Relaxed structures from a DFT study of AlClF2 adsorbed on Al-terminated Al3Ta(110)

They can include metastable forms and reference structures, such as a clean host or a free molecule. Learned potentials proposed many of the starting structures, and made any amorphous part.

A slab (Al67ClF2Ta18), relaxed in rev-vdW-DF2 with the first 48 atoms held:
88
Lattice="10.8783 0 0 -2.7196 12.8247 0 0 0 25" pbc="T T F"
Al 1.36 2.138 6
Al 4.079 2.138 6
Al 6.799 2.138 6
Al 9.518 2.138 6
Al -1.36 6.412 6
Al 1.36 6.412 6
Al 4.079 6.412 6
Al 6.799 6.412 6
Al -1.36 10.687 6
Al 1.36 10.687 6
Al 4.079 10.687 6
Al 6.799 10.687 6
Al 0 0 7.36
Ta 2.72 0 7.36
Al 5.439 0 7.36
Ta 8.159 0 7.36
Ta 0 4.275 7.36
Al 2.72 4.275 7.36
Ta 5.439 4.275 7.36
Al 8.159 4.275 7.36
Al 0 8.55 7.36
Ta 2.72 8.55 7.36
Al 5.439 8.55 7.36
Ta 8.159 8.55 7.36
Al 1.36 2.138 8.72
Al 4.079 2.138 8.72
Al 6.799 2.138 8.72
Al 9.518 2.138 8.72
Al -1.36 6.412 8.72
Al 1.36 6.412 8.72
Al 4.079 6.412 8.72
Al 6.799 6.412 8.72
Al -1.36 10.687 8.72
Al 1.36 10.687 8.72
Al 4.079 10.687 8.72
Al 6.799 10.687 8.72
Ta 0 0 10.079
Al 2.72 0 10.079
Ta 5.439 0 10.079
Al 8.159 0 10.079
Al 0 4.275 10.079
Ta 2.72 4.275 10.079
Al 5.439 4.275 10.079
Ta 8.159 4.275 10.079
Ta 0 8.55 10.079
Al 2.72 8.55 10.079
Ta 5.439 8.55 10.079
Al 8.159 8.55 10.079
Al 1.358 2.135 11.412
Al 4.078 2.14 11.414
Al 6.798 2.141 11.418
Al 9.517 2.133 11.42
Al -1.36 6.412 11.386
Al 1.362 6.409 11.411
Al 4.082 6.408 11.401
Al 6.8 6.413 11.436
Al -1.361 10.688 11.386
Al 1.362 10.691 11.409
Al 4.083 10.691 11.402
Al 6.799 10.686 11.436
Ta 2.717 0.003 12.789
Ta -0.004 4.274 12.789
Ta 5.433 4.289 12.801
Ta 8.179 8.549 12.803
Ta 2.727 8.551 12.775
Ta 5.434 12.809 12.802
Al 5.432 0.009 13.002
Al 2.711 4.269 13
Al 8.152 4.29 13.044
Al 5.445 8.549 12.963
Al 0.028 8.55 12.962
Al 8.151 12.805 13.042
Al -1.319 6.415 13.99
Al 4.044 6.405 14.024
Al -1.318 10.686 13.99
Al 1.365 10.685 14.049
Al 4.044 10.693 14.024
Al 1.354 2.134 14.052
Al 4.082 2.147 14.053
Al 6.799 2.137 14.06
Al 9.511 2.132 14.059
Al 1.365 6.416 14.051
Al 6.75 6.399 14.159
Al 6.753 10.697 14.159
Al 7.962 8.547 15.53
F 6.883 7.123 15.932
F 6.885 9.974 15.932
Cl -1.407 8.546 17.052

A slab (Al67ClF2Ta18), relaxed in rev-vdW-DF2 with the first 48 atoms held:
88
Lattice="10.8783 0 0 -2.7196 12.8247 0 0 0 25" pbc="T T F"
Al 1.36 2.138 6
Al 4.079 2.138 6
Al 6.799 2.138 6
Al 9.518 2.138 6
Al -1.36 6.412 6
Al 1.36 6.412 6
Al 4.079 6.412 6
Al 6.799 6.412 6
Al -1.36 10.687 6
Al 1.36 10.687 6
Al 4.079 10.687 6
Al 6.799 10.687 6
Al 0 0 7.36
Ta 2.72 0 7.36
Al 5.439 0 7.36
Ta 8.159 0 7.36
Ta 0 4.275 7.36
Al 2.72 4.275 7.36
Ta 5.439 4.275 7.36
Al 8.159 4.275 7.36
Al 0 8.55 7.36
Ta 2.72 8.55 7.36
Al 5.439 8.55 7.36
Ta 8.159 8.55 7.36
Al 1.36 2.138 8.72
Al 4.079 2.138 8.72
Al 6.799 2.138 8.72
Al 9.518 2.138 8.72
Al -1.36 6.412 8.72
Al 1.36 6.412 8.72
Al 4.079 6.412 8.72
Al 6.799 6.412 8.72
Al -1.36 10.687 8.72
Al 1.36 10.687 8.72
Al 4.079 10.687 8.72
Al 6.799 10.687 8.72
Ta 0 0 10.079
Al 2.72 0 10.079
Ta 5.439 0 10.079
Al 8.159 0 10.079
Al 0 4.275 10.079
Ta 2.72 4.275 10.079
Al 5.439 4.275 10.079
Ta 8.159 4.275 10.079
Ta 0 8.55 10.079
Al 2.72 8.55 10.079
Ta 5.439 8.55 10.079
Al 8.159 8.55 10.079
Al 1.361 2.133 11.396
Al 4.082 2.14 11.42
Al 6.797 2.14 11.418
Al 9.516 2.133 11.397
Al -1.359 6.416 11.415
Al 1.361 6.416 11.416
Al 4.078 6.411 11.401
Al 6.801 6.411 11.402
Al -1.36 10.682 11.412
Al 1.361 10.688 11.415
Al 4.077 10.689 11.419
Al 6.8 10.683 11.413
Ta 2.715 0.006 12.789
Ta 8.162 0.01 12.788
Ta 0.001 4.277 12.776
Ta 5.439 4.265 12.824
Ta 8.159 8.549 12.791
Ta 2.719 8.552 12.795
Al 5.439 0.039 13.038
Al 2.706 4.259 12.973
Al 8.172 4.26 12.973
Al 0 8.55 13.013
Al 5.439 8.555 13.031
Al 8.158 12.805 12.984
Al 1.32 2.119 14.015
Al 9.559 2.122 14.016
Al 4.061 6.419 14.027
Al 6.818 6.42 14.027
Al 3.986 2.111 14.116
Al 6.891 2.112 14.113
Al -1.354 6.409 14.055
Al 1.352 6.409 14.055
Al -1.358 10.691 14.051
Al 1.36 10.696 14.053
Al 4.08 10.698 14.057
Al 6.794 10.693 14.054
Al 5.443 3.969 15.55
F 4.148 2.713 15.906
F 6.731 2.702 15.905
Cl 5.457 5.365 17.174

A slab (Al67ClF2Ta18), relaxed in rev-vdW-DF2 with the first 48 atoms held:
88
Lattice="10.8783 0 0 -2.7196 12.8247 0 0 0 25" pbc="T T F"
Al 1.36 2.138 6
Al 4.079 2.138 6
Al 6.799 2.138 6
Al 9.518 2.138 6
Al -1.36 6.412 6
Al 1.36 6.412 6
Al 4.079 6.412 6
Al 6.799 6.412 6
Al -1.36 10.687 6
Al 1.36 10.687 6
Al 4.079 10.687 6
Al 6.799 10.687 6
Al 0 0 7.36
Ta 2.72 0 7.36
Al 5.439 0 7.36
Ta 8.159 0 7.36
Ta 0 4.275 7.36
Al 2.72 4.275 7.36
Ta 5.439 4.275 7.36
Al 8.159 4.275 7.36
Al 0 8.55 7.36
Ta 2.72 8.55 7.36
Al 5.439 8.55 7.36
Ta 8.159 8.55 7.36
Al 1.36 2.138 8.72
Al 4.079 2.138 8.72
Al 6.799 2.138 8.72
Al 9.518 2.138 8.72
Al -1.36 6.412 8.72
Al 1.36 6.412 8.72
Al 4.079 6.412 8.72
Al 6.799 6.412 8.72
Al -1.36 10.687 8.72
Al 1.36 10.687 8.72
Al 4.079 10.687 8.72
Al 6.799 10.687 8.72
Ta 0 0 10.079
Al 2.72 0 10.079
Ta 5.439 0 10.079
Al 8.159 0 10.079
Al 0 4.275 10.079
Ta 2.72 4.275 10.079
Al 5.439 4.275 10.079
Ta 8.159 4.275 10.079
Ta 0 8.55 10.079
Al 2.72 8.55 10.079
Ta 5.439 8.55 10.079
Al 8.159 8.55 10.079
Al 1.359 2.141 11.413
Al 4.082 2.135 11.419
Al 6.798 2.136 11.415
Al 9.519 2.142 11.412
Al 1.358 6.413 11.401
Al 4.082 6.413 11.401
Al 6.799 6.409 11.416
Al 9.518 6.408 11.415
Al -1.358 10.691 11.397
Al 1.361 10.684 11.418
Al 4.077 10.685 11.419
Al 6.798 10.692 11.396
Ta 0 4.274 12.791
Ta 5.44 4.272 12.795
Ta 8.158 8.548 12.776
Ta 2.72 8.558 12.823
Ta -0.003 12.814 12.788
Ta 5.444 12.818 12.789
Al 0.001 0.019 12.985
Al 2.72 4.268 13.031
Al 8.159 4.274 13.014
Al -0.013 8.564 12.972
Al 5.453 8.565 12.972
Al 2.719 12.785 13.039
Al 1.341 6.403 14.026
Al 4.098 6.404 14.026
Al -1.399 10.702 14.017
Al 6.839 10.704 14.015
Al 1.364 2.131 14.055
Al 4.078 2.126 14.057
Al 6.799 2.127 14.053
Al 9.517 2.132 14.051
Al 6.807 6.416 14.056
Al 9.513 6.416 14.055
Al 1.268 10.71 14.115
Al 4.173 10.713 14.116
Al 2.72 8.852 15.545
F 1.426 10.108 15.906
F 4.016 10.107 15.906
Cl 2.716 7.444 17.161

A slab (Al67ClF2Ta18), relaxed in rev-vdW-DF2 with the first 48 atoms held:
88
Lattice="10.8783 0 0 -2.7196 12.8247 0 0 0 25" pbc="T T F"
Al 1.36 2.138 6
Al 4.079 2.138 6
Al 6.799 2.138 6
Al 9.518 2.138 6
Al -1.36 6.412 6
Al 1.36 6.412 6
Al 4.079 6.412 6
Al 6.799 6.412 6
Al -1.36 10.687 6
Al 1.36 10.687 6
Al 4.079 10.687 6
Al 6.799 10.687 6
Al 0 0 7.36
Ta 2.72 0 7.36
Al 5.439 0 7.36
Ta 8.159 0 7.36
Ta 0 4.275 7.36
Al 2.72 4.275 7.36
Ta 5.439 4.275 7.36
Al 8.159 4.275 7.36
Al 0 8.55 7.36
Ta 2.72 8.55 7.36
Al 5.439 8.55 7.36
Ta 8.159 8.55 7.36
Al 1.36 2.138 8.72
Al 4.079 2.138 8.72
Al 6.799 2.138 8.72
Al 9.518 2.138 8.72
Al -1.36 6.412 8.72
Al 1.36 6.412 8.72
Al 4.079 6.412 8.72
Al 6.799 6.412 8.72
Al -1.36 10.687 8.72
Al 1.36 10.687 8.72
Al 4.079 10.687 8.72
Al 6.799 10.687 8.72
Ta 0 0 10.079
Al 2.72 0 10.079
Ta 5.439 0 10.079
Al 8.159 0 10.079
Al 0 4.275 10.079
Ta 2.72 4.275 10.079
Al 5.439 4.275 10.079
Ta 8.159 4.275 10.079
Ta 0 8.55 10.079
Al 2.72 8.55 10.079
Ta 5.439 8.55 10.079
Al 8.159 8.55 10.079
Al 1.358 2.14 11.417
Al 4.079 2.133 11.42
Al 6.798 2.136 11.412
Al 9.517 2.14 11.412
Al -1.357 6.408 11.4
Al 1.359 6.413 11.429
Al 4.079 6.414 11.388
Al 6.801 6.409 11.413
Al -1.355 10.69 11.404
Al 1.36 10.684 11.436
Al 4.078 10.687 11.382
Al 6.802 10.691 11.409
Ta 8.157 0.003 12.786
Ta -0.008 4.287 12.788
Ta 5.436 4.273 12.789
Ta 2.736 8.549 12.824
Ta 8.167 8.549 12.777
Ta -0.006 12.812 12.798
Al 10.872 0.012 13.001
Al 2.713 4.284 13.034
Al 8.151 4.267 12.999
Al 0.006 8.55 12.986
Al 5.468 8.549 12.966
Al 2.712 12.812 13.031
Al 4.116 6.407 13.993
Al 9.492 6.4 14.021
Al -1.396 10.697 14.026
Al 4.131 10.697 13.98
Al 6.809 10.687 14.049
Al 1.359 2.139 14.059
Al 4.072 2.132 14.06
Al 6.795 2.134 14.052
Al 9.523 2.149 14.051
Al 1.326 6.387 14.147
Al 6.807 6.413 14.054
Al 1.307 10.719 14.156
Al 2.599 8.655 15.564
F 1.492 10.085 15.93
Cl 1.399 6.926 16.507
F 3.873 8.878 16.639

A slab (Al67ClF2Ta18), relaxed in rev-vdW-DF2 with the first 48 atoms held:
88
Lattice="10.8783 0 0 -2.7196 12.8247 0 0 0 25" pbc="T T F"
Al 1.36 2.138 6
Al 4.079 2.138 6
Al 6.799 2.138 6
Al 9.518 2.138 6
Al -1.36 6.412 6
Al 1.36 6.412 6
Al 4.079 6.412 6
Al 6.799 6.412 6
Al -1.36 10.687 6
Al 1.36 10.687 6
Al 4.079 10.687 6
Al 6.799 10.687 6
Al 0 0 7.36
Ta 2.72 0 7.36
Al 5.439 0 7.36
Ta 8.159 0 7.36
Ta 0 4.275 7.36
Al 2.72 4.275 7.36
Ta 5.439 4.275 7.36
Al 8.159 4.275 7.36
Al 0 8.55 7.36
Ta 2.72 8.55 7.36
Al 5.439 8.55 7.36
Ta 8.159 8.55 7.36
Al 1.36 2.138 8.72
Al 4.079 2.138 8.72
Al 6.799 2.138 8.72
Al 9.518 2.138 8.72
Al -1.36 6.412 8.72
Al 1.36 6.412 8.72
Al 4.079 6.412 8.72
Al 6.799 6.412 8.72
Al -1.36 10.687 8.72
Al 1.36 10.687 8.72
Al 4.079 10.687 8.72
Al 6.799 10.687 8.72
Ta 0 0 10.079
Al 2.72 0 10.079
Ta 5.439 0 10.079
Al 8.159 0 10.079
Al 0 4.275 10.079
Ta 2.72 4.275 10.079
Al 5.439 4.275 10.079
Ta 8.159 4.275 10.079
Ta 0 8.55 10.079
Al 2.72 8.55 10.079
Ta 5.439 8.55 10.079
Al 8.159 8.55 10.079
Al 1.358 2.136 11.412
Al 4.078 2.14 11.412
Al 6.797 2.14 11.417
Al 9.518 2.134 11.42
Al -1.36 6.414 11.388
Al 1.362 6.409 11.413
Al 4.082 6.408 11.401
Al 6.799 6.413 11.429
Al -1.361 10.687 11.383
Al 1.363 10.691 11.409
Al 4.085 10.69 11.403
Al 6.799 10.684 11.436
Ta 2.718 0.003 12.787
Ta -0.002 4.273 12.789
Ta 5.432 4.286 12.789
Ta 2.728 8.549 12.777
Ta 8.176 8.549 12.824
Ta 5.433 12.812 12.798
Al 5.433 0.011 13.001
Al 2.712 4.268 13
Al 8.152 4.284 13.035
Al 0.03 8.55 12.965
Al 5.445 8.55 12.986
Al 8.151 12.811 13.032
Al -1.322 6.408 13.993
Al 4.054 6.401 14.022
Al -1.308 10.696 13.981
Al 1.371 10.687 14.048
Al 4.044 10.697 14.025
Al 1.357 2.134 14.052
Al 4.084 2.148 14.051
Al 6.799 2.139 14.058
Al 9.512 2.131 14.06
Al 1.369 6.414 14.054
Al 6.767 6.388 14.147
Al 6.747 10.717 14.156
Al 8.046 8.654 15.565
F 6.939 10.086 15.929
Cl 6.849 6.93 16.512
F -1.553 8.886 16.632
